Relaxed surfaces of YLaCu3 (Cmcm)

Miller indices refer to the conventional cell with roughly a = 3.8 Å, b = 27.0 Å, c = 4.2 Å. A slab's termination, or an adsorbate's site, needn't be the most stable one. Unless it was free, the lattice is the bulk crystal's, which may come from another functional.

A (131) slab (24 Cu, 8 La and 8 Y atoms), relaxed in r2SCAN:
40
Lattice="5.6405 0 0 -2.096 13.951 0 0 0 25.0553" pbc="T T F"
La 3.875 6.951 7.901
Cu 1 6.183 8.239
Cu 2.803 2.085 8.374
Cu 2.463 12.193 8.47
Y 0.039 3.257 8.688
Cu 2.75 4.412 8.799
La 1.148 9.552 8.826
Y -0.398 13.347 8.92
Cu 4.459 0.526 9.088
Cu 3.971 10.416 9.138
Cu 4.537 5.316 10.308
Cu 0.397 1.217 10.769
La 1.659 6.178 10.919
Cu -0.09 11.292 10.909
Y 3.17 2.393 11.132
Y 2.716 12.429 11.289
Cu 0.34 3.522 11.514
La -1.236 8.614 11.517
Cu -0.115 13.584 11.743
Cu 1.595 9.653 11.756
Cu 3.66 0.367 13.312
Cu 1.95 4.298 13.299
La 4.781 5.337 13.538
Cu 3.204 10.429 13.541
Y 0.828 1.522 13.766
Y 0.375 11.558 13.923
Cu 3.635 2.659 14.147
La 1.885 7.773 14.136
Cu 3.148 12.734 14.287
Cu -0.992 8.635 14.747
Cu -0.427 3.535 15.918
Cu -0.915 13.425 15.967
Y 3.942 0.604 16.135
La 2.396 4.399 16.229
Cu 0.795 9.539 16.256
Y 3.505 10.694 16.367
Cu 1.081 1.759 16.585
Cu 0.741 11.866 16.681
Cu 2.545 7.768 16.816
La -0.33 7 17.155

A (151) slab (30 Cu, 10 La and 10 Y atoms), relaxed in r2SCAN:
50
Lattice="5.6405 0 0 0.2669 15.0203 0 0 0 27.0165" pbc="T T F"
La 2.605 14.124 7.889
Cu 3.548 1.685 7.996
Cu 5.429 15.004 8.452
Cu 1.897 5.387 8.571
Y 0.77 2.69 8.683
La 2.854 10.15 8.843
Cu 3.544 3.765 9.06
Y 4.773 6.426 9.083
Cu 5.6 9.296 9.269
Cu 1.822 7.556 9.452
La 5.767 12.511 10.179
Cu 1.107 0.271 10.297
Cu 2.955 13.426 10.743
Y 3.867 1.331 10.842
Cu 5.134 4.114 10.828
Cu 3.712 8.256 10.993
Y 2.272 5.182 11.403
Cu 1.046 2.374 11.529
Cu 5.085 6.262 11.929
La 0.841 8.915 11.88
Cu 4.662 13.983 12.589
La 3.503 11.249 12.774
Cu 0.699 12.23 13.147
Y 1.849 14.992 13.235
Cu 2.696 2.78 13.251
Cu 4.393 1.087 13.765
Y 5.507 3.895 13.782
Cu 1.017 6.657 13.869
La 3.853 7.638 14.242
Cu 2.694 4.904 14.428
La 0.874 9.972 15.136
Cu 2.271 12.626 15.088
Cu 0.402 1.494 15.487
Y 5.084 13.705 15.614
Cu 3.644 10.632 16.023
Y 3.222 2.536 16.174
Cu 2.222 14.773 16.188
Cu 4.4 5.462 16.274
Cu 0.341 3.596 16.72
La 1.589 6.377 16.837
Cu 5.534 11.332 17.564
Cu 1.755 9.591 17.747
Y 2.583 12.461 17.934
Cu 3.545 0.102 17.956
La 4.502 8.737 18.174
Y 0.678 1.177 18.334
Cu 5.459 13.501 18.445
Cu 1.926 3.884 18.565
Cu 3.541 2.183 19.02
La 4.751 4.763 19.128

A (021) slab (18 Cu, 6 La and 6 Y atoms), relaxed in r2SCAN:
30
Lattice="3.6508 0 0 -1.8254 13.989 0 0 0 28.4719" pbc="T T F"
Cu 1.825 2.035 7.929
Y 0 0.003 8.987
La 0 4.002 9.403
Cu 0 11.752 9.513
Cu 0 9.536 10.216
Cu 1.825 1.831 10.338
La 1.825 7.295 10.706
Cu 0 13.514 11.127
Cu 1.825 3.823 11.768
Y 1.825 11.22 11.859
Cu 0 8.807 12.559
Y 0 1.385 12.661
La 0 5.42 13.492
Cu 0 13.061 13.475
Cu 1.825 3.223 14.246
Cu 0 10.766 14.226
Cu 1.825 0.928 14.997
La 1.825 8.569 14.98
Y 1.825 12.604 15.811
Cu 1.825 5.183 15.913
Y 0 2.769 16.613
Cu 0 10.166 16.704
Cu 1.825 0.476 17.345
La 0 6.694 17.766
Cu 0 12.158 18.134
Cu 1.825 4.453 18.256
Cu 1.825 2.237 18.959
La 1.825 9.987 19.069
Y 1.825 13.986 19.485
Cu 0 11.954 20.543

A (171) slab (30 Cu, 10 La and 10 Y atoms), relaxed in r2SCAN with the first 20 atoms held:
50
Lattice="5.6405 0 0 2.6299 16.4948 0 0 0 27.5115" pbc="T T F"
Cu 4.631 16.445 11.734
Y 3.182 2.658 11.992
Cu 4.364 5.472 12.326
La 6.727 10.165 12.312
Cu 2.268 12.872 12.568
Cu 6.003 3.623 12.698
Cu 3.907 11.023 12.94
La 1.544 6.33 12.954
Y 5.088 13.836 13.274
Cu 3.64 0.05 13.532
Cu 7.908 14.801 13.98
Y 0.819 1.015 14.238
Cu 2.001 3.828 14.572
La 4.364 8.522 14.558
Cu 5.545 11.228 14.814
Cu 3.64 1.98 14.943
La 4.821 4.686 15.2
Cu 1.544 9.38 15.186
Y 2.725 12.193 15.52
Cu 3.907 14.902 15.778
La 5.951 13.535 7.884
Cu 7.106 16.113 8.256
Cu 3.103 14.362 8.465
Y 1.685 0.591 8.948
Cu 2.796 3.3 9.244
Cu 4.457 1.625 9.473
Y 5.674 4.3 9.949
La 3.39 11.838 10.064
Cu 1.301 7.304 10.277
Cu 4.676 14.513 10.316
Cu 2.78 5.347 10.403
La 4.141 7.939 10.584
Cu 6.257 12.691 10.697
Y 7.469 15.452 11.029
Cu 0.407 1.71 11.264
Cu 5.5 13.141 16.247
Y 6.709 15.894 16.483
Cu 5.291 2.16 16.815
La 1.767 6.913 16.928
Cu 3.128 9.505 17.109
Cu 1.232 0.338 17.195
Cu 4.607 7.547 17.235
La 2.517 3.013 17.447
Y 5.874 10.552 17.563
Cu 7.091 13.226 18.038
Cu 3.111 11.552 18.267
Y 4.222 14.26 18.563
Cu 2.805 0.49 19.047
Cu 7.072 15.234 19.256
La 5.597 1.316 19.628

A (111) slab (24 Cu, 8 La and 8 Y atoms), relaxed in r2SCAN with the first 15 atoms held:
40
Lattice="5.6405 0 0 1.1815 13.3844 0 0 0 26.2118" pbc="T T F"
La 2.001 8.043 10.981
Cu 4.821 9.1 11.091
Cu 3.64 0.496 11.591
Y 0.819 1.685 11.715
Cu 3.64 2.874 11.839
Cu 6.46 10.221 12.608
Y 3.64 11.41 12.732
Cu 6.46 12.599 12.856
Cu 5.278 3.995 13.356
La 2.458 5.052 13.466
La 5.278 7.754 13.749
Cu 2.458 8.811 13.859
Cu 1.277 0.207 14.359
Y 4.097 1.396 14.483
Cu 1.277 2.585 14.607
La 1.675 5.668 7.806
Cu 4.464 4.928 8.04
La 4.547 8.409 8.148
Cu 1.71 9.053 8.381
Cu 0.396 3.249 9.035
Cu 0.451 0.866 9.059
Y 3.322 2.085 9.142
Cu 3.211 10.484 9.777
Y 6.116 11.667 10.071
Cu 3.268 12.846 10.085
Cu 2.1 4.384 10.448
La 4.866 5.433 10.744
Cu 4.101 9.876 15.375
Y 1.329 11.078 15.5
Cu 4.102 12.285 15.586
Cu 2.838 3.779 16.164
La 5.657 4.729 16.265
La 2.85 7.418 16.566
Cu 5.66 8.394 16.676
Y 1.646 1.059 17.063
Cu 5.699 13.299 17.098
Cu 4.41 2.264 17.203
Cu 1.629 9.636 18.002
Y 4.451 10.81 17.996
Cu 1.724 11.973 18.17

A (170) slab (24 Cu, 8 La and 8 Y atoms), relaxed in r2SCAN with the first 20 atoms held:
40
Lattice="4.2996 0 0 0 18.452 0 0 0 24.7064" pbc="T T F"
Cu 3.225 8.457 10.454
Cu 1.075 3.38 10.641
Cu 3.225 16.661 10.738
La 3.225 11.406 10.754
Y 1.075 6.331 10.943
Y 3.225 1.253 11.13
Cu 1.075 9.375 11.335
La 1.075 14.63 11.318
Cu 3.225 4.204 11.432
Cu 1.075 17.579 11.619
Cu 3.225 5.929 13.088
Cu 1.075 0.852 13.274
La 3.225 8.878 13.388
Cu 3.225 14.133 13.371
Y 1.075 3.803 13.577
Y 3.225 17.177 13.763
Cu 1.075 6.847 13.969
La 1.075 12.102 13.952
Cu 3.225 1.676 14.066
Cu 1.075 15.051 14.253
Cu 3.225 10.874 8.001
La 3.225 13.863 8.042
Cu 1.075 5.905 8.174
Cu 3.225 0.929 8.311
Y 1.075 8.911 8.49
Y 3.225 3.879 8.658
Cu 1.075 11.948 8.678
La 1.075 17.256 8.714
Cu 3.225 6.762 8.772
Cu 1.075 1.755 8.912
Cu 3.225 3.301 15.795
Cu 1.075 16.746 15.935
Y 1.075 1.177 16.048
La 3.225 6.252 15.992
Cu 3.225 11.56 16.028
Y 3.225 14.597 16.217
Cu 1.075 4.127 16.395
Cu 3.225 17.604 16.533
La 1.075 9.645 16.664
Cu 1.075 12.635 16.706

A (083) slab (48 Cu, 16 La and 16 Y atoms), relaxed in r2SCAN:
80
Lattice="3.6508 0 0 -1.8254 43.4815 0 0 0 30.1788" pbc="T T F"
Cu 0 15.307 7.791
Y 1.825 13.316 9.038
La 1.825 17.346 9.104
Cu 1.826 1.245 9.423
Cu 0 11.131 9.815
Cu -0.001 15.245 10.186
Cu 1.825 31.232 10.644
La 0 3.389 10.652
Y 1.826 42.837 10.725
Cu 0 9.013 10.785
Cu -0.001 13.049 11.229
Cu -0.001 17.348 11.404
La 1.826 6.839 11.542
Cu 0 40.663 11.551
Y 0 29.236 11.734
Cu 1.825 1.346 11.835
La 0 33.254 12.095
Y 1.825 10.87 12.216
Cu 1.825 26.996 12.424
Y 1.825 15.079 12.55
Cu 0.001 38.539 12.541
La 1.824 19.228 12.76
Cu 0 42.635 12.899
Cu 1.825 3.502 13.017
Cu 1.825 31.134 13.049
Cu 0 8.557 13.203
Cu 1.826 24.826 13.32
La 1.827 36.389 13.504
Cu 0 12.888 13.615
Cu -0.001 17.108 13.862
Cu 1.825 28.864 13.907
Y 1.826 40.449 13.928
La 0.001 22.581 13.998
Y 0 1.205 14.191
La 0 5.316 14.532
Cu 1.825 33.177 14.472
Cu 0 10.698 14.63
Y 0 26.64 14.797
Cu -0.001 14.918 14.901
Cu 0.001 38.181 14.995
Cu -0.001 19.227 15.184
Cu 0.001 42.49 15.277
Y 0 30.769 15.382
Cu 1.826 3.229 15.549
La 1.825 8.611 15.647
Cu 1.826 24.232 15.707
Y 1.825 12.722 15.988
La -0.001 34.827 16.181
Y 1.825 16.959 16.251
Cu 1.826 28.544 16.271
Cu 0.001 40.3 16.317
Cu 1.826 1.039 16.564
La 1.824 21.02 16.675
Cu 1.825 32.583 16.859
Cu 1.825 5.37 16.975
Cu 1.826 26.275 17.129
Cu 0 10.425 17.162
Cu 0 14.773 17.28
La 1.827 38.18 17.419
Cu -0.001 18.869 17.638
Y 1.826 42.329 17.629
Cu 1.825 30.413 17.755
Y 0 3.057 17.962
La 0 24.155 18.084
Cu 0 12.581 18.344
Y 0 28.172 18.444
La 0 7.088 18.637
Cu 0 16.745 18.628
Cu 0.001 40.06 18.775
Cu 1.826 0.878 18.95
Cu 1.825 4.914 19.394
La 1.826 10.538 19.527
Y 1.825 14.571 19.454
Cu 1.826 26.176 19.535
Cu 0.001 42.163 19.993
Cu 1.826 2.796 20.364
Cu 0 12.682 20.756
Y 0.001 0.611 21.141
La 1.826 40.062 21.075
Cu 0 42.101 22.388

A (011) slab (30 Cu, 10 La and 10 Y atoms), relaxed in r2SCAN with the first 18 atoms held:
50
Lattice="3.6508 0 0 0 26.9687 0 0 0 25.8185" pbc="T T F"
Y 1.825 11.569 11.069
Cu 1.825 23.873 11.259
Cu 0 9.132 11.462
La 0 21.567 11.632
La 0 5.401 12.065
Cu 0 17.836 12.234
Cu 1.825 3.096 12.437
Y 1.825 15.4 12.628
Cu 1.825 0.735 12.818
Cu 0 13.092 13
Y 0 25.396 13.191
Cu 0 10.731 13.382
Cu 1.825 22.96 13.584
La 1.825 8.426 13.754
La 1.825 19.228 14.187
Cu 1.825 4.695 14.356
Cu 0 16.923 14.559
Y 0 2.258 14.75
La 0 4.67 7.905
Cu 0 16.937 8.07
Cu 1.825 2.384 8.326
Cu 1.825 0.041 8.659
Y 1.825 14.734 8.713
Cu 0 12.412 8.849
Cu 0 10.09 9.229
Y 0 24.7 9.217
Cu 1.825 22.207 9.413
La 1.825 7.712 9.503
La 1.825 18.657 9.851
Cu 1.825 4.063 10.108
Cu 0 16.291 10.379
Y 0 1.574 10.539
Cu 0 13.897 10.744
Cu 1.825 26.23 10.912
Cu 0 14.565 14.907
Cu 1.825 26.899 15.075
Y 1.825 12.253 15.279
Cu 1.825 24.504 15.44
Cu 0 9.764 15.711
La 0 22.139 15.967
La 0 6.115 16.316
Cu 0 18.589 16.405
Cu 1.825 3.737 16.589
Y 1.825 16.096 16.602
Cu 1.825 1.415 16.969
Y 0 26.061 17.105
Cu 0 13.786 17.16
Cu 0 11.443 17.492
Cu 1.825 23.859 17.749
La 1.825 9.157 17.914

A (152) slab (54 Cu, 18 La and 18 Y atoms), relaxed in r2SCAN:
90
Lattice="8.4735 0 0 -0.6088 14.0945 0 0 0 31.0113" pbc="T T F"
Cu 3.262 11.471 8.27
Y 5.932 0.042 8.419
La 0.676 6.962 8.355
Cu 5.512 3.192 8.523
La 6.468 10.25 8.523
Cu -0.541 12.701 8.636
Cu 7.634 4.229 8.66
Cu 0.018 0.886 9.336
Cu 3.106 5.949 9.274
Y 1.747 3.24 9.354
Cu 0.846 10.802 9.374
Cu 4.166 1.741 9.815
La 5.939 6.375 9.904
Y 2.041 13.44 9.934
La 3.207 9.223 10.229
Cu 4.661 11.934 10.158
Cu 4.258 4.065 10.406
Cu 0.12 5.315 10.688
Y 6.91 2.627 11.016
Cu 5.277 0.064 11.135
Cu 5.796 10.108 11.36
Y 7.316 12.779 11.438
Cu 1.09 1.231 11.465
La -0.03 8.826 11.702
Cu 1.596 11.289 11.799
La 2.656 5.981 12.088
Cu 1.075 3.493 12.19
Cu 5.341 4.711 12.526
Y 3.69 2.016 12.744
Cu 1.49 13.534 12.774
Cu 2.6 9.433 13.15
Cu 6.366 0.584 13.202
Y 4.174 12.087 13.184
La 5.311 8.184 13.627
Cu 6.879 10.67 13.555
La 7.919 5.337 13.738
Cu 6.346 2.862 13.964
Cu 2.088 4.059 14.395
Cu 6.844 12.921 14.446
Y 0.53 1.412 14.453
Cu 7.981 8.807 14.825
Y 1.022 11.473 14.86
Cu 2.593 14.039 14.866
Cu 3.699 10.053 15.325
La 2.139 7.534 15.458
La 4.761 4.735 15.554
Cu 3.201 2.215 15.686
Cu 3.699 12.324 16.145
Y 5.879 0.795 16.152
Cu 7.393 3.461 16.186
Cu 4.812 8.209 16.616
Y 6.371 10.856 16.558
Cu -0.552 13.441 16.566
Cu 0.555 9.406 17.047
La 7.455 6.931 17.274
La 1.59 4.084 17.384
Cu 0.022 1.598 17.456
Y 2.727 0.182 17.827
Cu 0.535 11.685 17.809
Cu 4.3 2.835 17.862
Cu 4.802 12.829 18.237
Y 3.211 10.252 18.268
Cu 1.56 7.558 18.485
Cu 5.826 8.775 18.821
La 4.245 6.287 18.924
Cu 5.305 0.979 19.213
La 6.931 3.443 19.309
Cu 5.811 11.038 19.547
Y 7.449 13.584 19.573
Cu 1.104 2.161 19.652
Cu 1.624 12.205 19.876
Y -0.009 9.641 19.995
Cu 6.781 6.954 20.323
Cu 2.643 8.203 20.605
La 3.694 3.045 20.783
Cu 2.239 0.334 20.853
La 0.962 5.893 21.108
Y 4.25 12.923 21.077
Cu 2.734 10.527 21.196
Cu 6.054 1.466 21.638
Cu 3.795 6.319 21.737
Y 5.153 9.028 21.657
Cu 6.882 11.383 21.675
Cu 7.74 8.039 22.352
Cu 6.833 13.661 22.375
La 0.433 2.018 22.489
Cu 1.388 9.076 22.488
Y 0.968 12.226 22.592
Cu 3.639 0.798 22.741
La 6.224 5.306 22.656
